Relaxed point defects in AgIn5Te8 (P-42m)

Each is one defect in a periodic cell, named by the atoms that it adds and removes. Nearby atoms may have rearranged, and its site needn't be the most stable one. Unless it was free, the lattice is the bulk crystal's, which may come from another functional.

Ag in place of one In atom (Ag5In19Te32, charge -2), relaxed in r2SCAN+rVV10:
56
Lattice="12.4593 0 0 0 12.4593 0 0 0 12.5965" pbc="T T T"
Ag 0.025 6.203 0.001
Ag 6.273 6.216 0.027
Ag 0.018 12.424 0.023
Ag 6.265 12.423 0.02
Te 10.783 1.667 1.409
Te 1.734 4.483 1.389
Te 7.985 4.474 1.375
Te 4.554 7.895 1.41
Te 10.803 7.889 1.437
Te 1.756 10.708 1.373
Te 7.98 10.701 1.409
Te 4.59 1.645 1.452
In 9.321 0.018 3.082
In 2.998 0.07 3.102
In 0.054 3.053 3.099
In 6.166 3.232 3.106
In 3.171 6.16 3.096
In 9.311 6.222 3.075
In 0.012 9.38 3.075
In 6.201 9.362 3.082
Te 1.383 1.422 4.925
Te 7.611 1.441 4.866
Te 4.806 4.845 4.925
Te 11.051 4.82 4.853
Te 1.411 7.634 4.851
Te 7.615 7.641 4.891
Te 4.787 11.08 4.865
Te 11.048 11.073 4.892
Ag 3.121 3.104 6.309
In 9.355 3.11 6.318
In 3.119 9.333 6.312
In 9.363 9.325 6.335
Te 4.862 1.363 7.643
Te 11.111 1.383 7.699
Te 1.424 4.81 7.688
Te 4.847 7.582 7.699
Te 11.129 7.557 7.664
Te 7.623 11.067 7.714
Te 7.622 4.807 7.756
Te 1.416 11.06 7.753
In 3.18 0.101 9.482
In 9.327 0.057 9.505
In 6.122 3.041 9.488
In 0.032 3.209 9.491
In 3.026 6.199 9.492
In 9.352 6.247 9.509
In 12.439 9.332 9.512
In 6.173 9.364 9.506
Te 1.653 1.698 11.175
Te 7.892 1.719 11.194
Te 10.738 4.545 11.197
Te 4.538 4.582 11.179
Te 7.903 7.948 11.156
Te 1.685 7.95 11.198
Te 4.509 10.798 11.191
Te 10.743 10.79 11.157

In in place of one Te atom (Ag4In21Te31, charge +1), relaxed in r2SCAN+rVV10:
56
Lattice="12.4593 0 0 0 12.4593 0 0 0 12.5965" pbc="T T T"
Ag 6.238 6.197 0.11
Ag 12.191 12.116 0.406
Te 4.502 1.542 1.301
Te 10.745 1.719 1.346
Te 7.939 4.417 1.344
Te 1.673 4.509 1.324
Te 1.761 10.613 1.345
Te 4.519 7.885 1.41
Te 10.754 7.89 1.429
Te 8.006 10.689 1.35
In 6.149 3.121 3.015
In 12.432 3.112 3.041
In 9.279 6.194 3.048
In 6.224 9.372 3.033
In 9.329 12.452 3.036
In 3.078 6.225 3.081
In 12.424 9.334 3.09
In 3.005 12.416 3.058
Te 7.639 1.418 4.825
Te 11.049 4.833 4.84
Te 4.803 11.087 4.825
Te 1.339 1.398 4.856
Te 4.762 4.774 4.859
Te 1.388 7.65 4.91
Te 7.606 7.653 4.851
Te 11.081 11.113 4.878
In 9.42 3.069 6.331
In 3.088 9.42 6.347
In 9.364 9.36 6.26
In 3.073 3.064 6.353
Te 4.862 1.294 7.635
Te 7.636 4.842 7.632
Te 4.86 7.586 7.596
Te 11.126 7.623 7.627
Te 7.646 11.085 7.689
Te 1.316 4.764 7.782
Te 11.204 1.468 7.871
Te 1.503 11.195 7.875
In 6.257 3.057 9.348
In 3.039 6.332 9.391
In 9.332 6.303 9.421
In 6.226 9.331 9.428
In 9.348 0.052 9.497
In -0.001 9.389 9.468
In 3.259 0.13 9.822
In 0.055 3.218 9.946
Te 4.51 4.531 11.033
Te 7.819 7.854 11.131
Te 10.7 10.731 11.139
Te 7.846 1.699 11.153
Te 10.539 4.646 11.242
Te 1.632 7.914 11.165
Te 4.585 10.591 11.214
In 2.452 2.424 11.396
Ag 12.396 6.22 12.545
Ag 6.272 12.339 12.532

In in place of one Te atom (Ag4In21Te31, charge -1), relaxed in r2SCAN+rVV10:
56
Lattice="12.4593 0 0 0 12.4593 0 0 0 12.5965" pbc="T T T"
Ag 12.438 12.327 0.422
Te 7.984 4.461 1.303
Te 4.646 1.599 1.422
Te 10.739 1.723 1.431
Te 1.681 4.509 1.402
Te 4.582 7.852 1.37
Te 10.826 7.889 1.353
Te 1.851 10.614 1.393
Te 8.006 10.699 1.351
In 9.3 6.256 2.984
In 6.222 9.371 3.018
In 9.266 0.014 3.083
In 6.252 3.18 3.058
In 12.417 3.151 3.12
In 3.086 6.268 3.073
In 12.444 9.348 3.059
In 3.113 12.446 3.09
Te 4.833 4.875 4.841
Te 7.641 7.676 4.839
Te 11.077 11.104 4.839
Te 1.412 1.432 4.864
Te 7.576 1.422 4.893
Te 10.97 4.869 4.86
Te 1.386 7.66 4.881
Te 4.833 11.039 4.877
In 3.146 3.16 6.322
In 9.372 9.389 6.29
In 9.323 3.111 6.358
In 3.08 9.373 6.366
Te 4.825 1.336 7.635
Te 11.122 1.417 7.649
Te 1.335 4.825 7.661
Te 7.581 4.866 7.724
Te 4.871 7.598 7.661
Te 11.076 7.628 7.683
Te 1.436 11.13 7.769
Te 7.646 11.063 7.755
In 6.166 3.071 9.428
In 3.047 6.234 9.408
In 9.39 0.115 9.457
In 9.331 6.266 9.533
In 0.021 9.384 9.468
In 6.157 9.37 9.54
In 2.9 0.421 9.738
In 0.348 2.92 9.739
Te 10.779 4.53 11.04
Te 7.888 1.733 11.143
Te 4.323 4.38 11.095
Te 1.694 7.927 11.141
Te 4.493 10.863 11.086
Te 10.883 10.934 11.149
Te 7.798 7.867 11.185
In 1.823 1.858 12.099
Ag 6.123 6.04 12.53
Ag 12.45 6.175 12.479
Ag 6.296 12.373 12.522

In in place of one Te atom (Ag4In21Te31, charge -3), relaxed in r2SCAN+rVV10:
56
Lattice="12.4593 0 0 0 12.4593 0 0 0 12.5965" pbc="T T T"
Ag 6.113 6.037 0.003
Ag 12.438 12.323 0.465
Te 1.706 4.489 1.32
Te 10.776 7.951 1.282
Te 8.013 10.694 1.285
Te 4.592 1.659 1.36
Te 7.987 4.467 1.413
Te 10.746 1.722 1.517
Te 4.574 7.854 1.469
Te 1.845 10.613 1.5
In 9.369 6.304 3.009
In 6.229 9.467 3.027
In 3.159 0.038 3.108
In 9.175 0.012 3.089
In 6.222 3.114 3.095
In 12.435 3.251 3.116
In 2.989 6.254 3.088
In 12.393 9.298 3.084
Te 4.796 4.877 4.834
Te 11.196 5.128 4.835
Te 7.639 7.713 4.828
Te 11.032 11.106 4.836
Te 7.34 1.213 4.884
Te 1.406 1.475 4.856
Te 1.128 7.452 4.867
Te 5.022 11.275 4.859
In 9.447 3.002 5.926
In 3.177 9.251 5.939
In 3.136 3.172 6.349
In 9.353 9.398 6.323
Te 7.68 4.735 7.632
Te 4.812 1.361 7.677
Te 11.15 1.392 7.703
Te 1.351 4.822 7.737
Te 4.892 7.546 7.693
Te 11.035 7.646 7.745
Te 1.559 10.995 7.654
Te 7.648 11.038 7.844
In 6.222 3.124 9.411
In 3.104 6.252 9.445
In 0.089 9.437 9.431
In 9.434 0.131 9.486
In 9.244 6.178 9.493
In 6.099 9.292 9.565
In 2.818 0.324 9.653
In 0.283 2.873 9.74
Te 4.352 4.361 11.125
Te 10.779 4.552 11.055
Te 4.489 10.875 11.091
Te 7.888 1.733 11.157
Te 7.795 7.822 11.199
Te 1.695 7.937 11.15
Te 10.915 10.91 11.174
In 1.796 1.791 12.014
Ag 12.44 6.209 12.505
Ag 6.269 12.401 12.539

In in place of one Ag atom (Ag3In21Te32, charge +2), relaxed in r2SCAN+rVV10:
56
Lattice="12.4593 0 0 0 12.4593 0 0 0 12.5965" pbc="T T T"
Ag 0.038 6.192 0.02
Ag 6.233 6.226 0.011
In 0.018 12.442 0.042
Ag 6.264 12.422 0.018
Te 4.574 1.664 1.395
Te 10.736 1.72 1.439
Te 1.772 4.472 1.356
Te 7.969 4.49 1.365
Te 4.533 7.917 1.42
Te 10.794 7.883 1.395
Te 1.78 10.68 1.394
Te 7.978 10.682 1.355
In 3.142 0.058 3.107
In 0.053 3.195 3.098
In 6.215 3.155 3.06
In 3.095 6.22 3.07
In 9.303 6.243 3.061
In 12.402 9.315 3.105
In 6.229 9.358 3.069
In 9.259 12.401 3.094
Te 1.37 1.406 4.88
Te 7.613 1.424 4.867
Te 4.814 4.84 4.885
Te 11.031 4.843 4.87
Te 1.39 7.635 4.877
Te 7.615 7.643 4.885
Te 4.822 11.067 4.878
Te 11.051 11.087 4.877
In 3.117 3.11 6.32
In 9.344 3.11 6.321
In 3.132 9.323 6.315
In 9.345 9.343 6.316
Te 11.112 1.344 7.671
Te 4.87 1.358 7.684
Te 1.395 4.833 7.745
Te 7.617 4.836 7.734
Te 4.887 7.572 7.665
Te 11.093 7.588 7.683
Te 1.387 11.065 7.716
Te 7.624 11.065 7.744
In 9.288 0.105 9.49
In 6.185 3.136 9.524
In 12.354 3.17 9.488
In 3.126 6.27 9.516
In 9.318 6.266 9.524
In 0.025 9.299 9.481
In 6.191 9.331 9.513
In 3.155 12.423 9.481
Te 1.685 1.723 11.158
Te 7.882 1.73 11.211
Te 4.494 4.551 11.2
Te 10.729 4.573 11.211
Te 1.679 7.933 11.201
Te 7.907 7.962 11.198
Te 4.526 10.773 11.201
Te 10.732 10.774 11.163
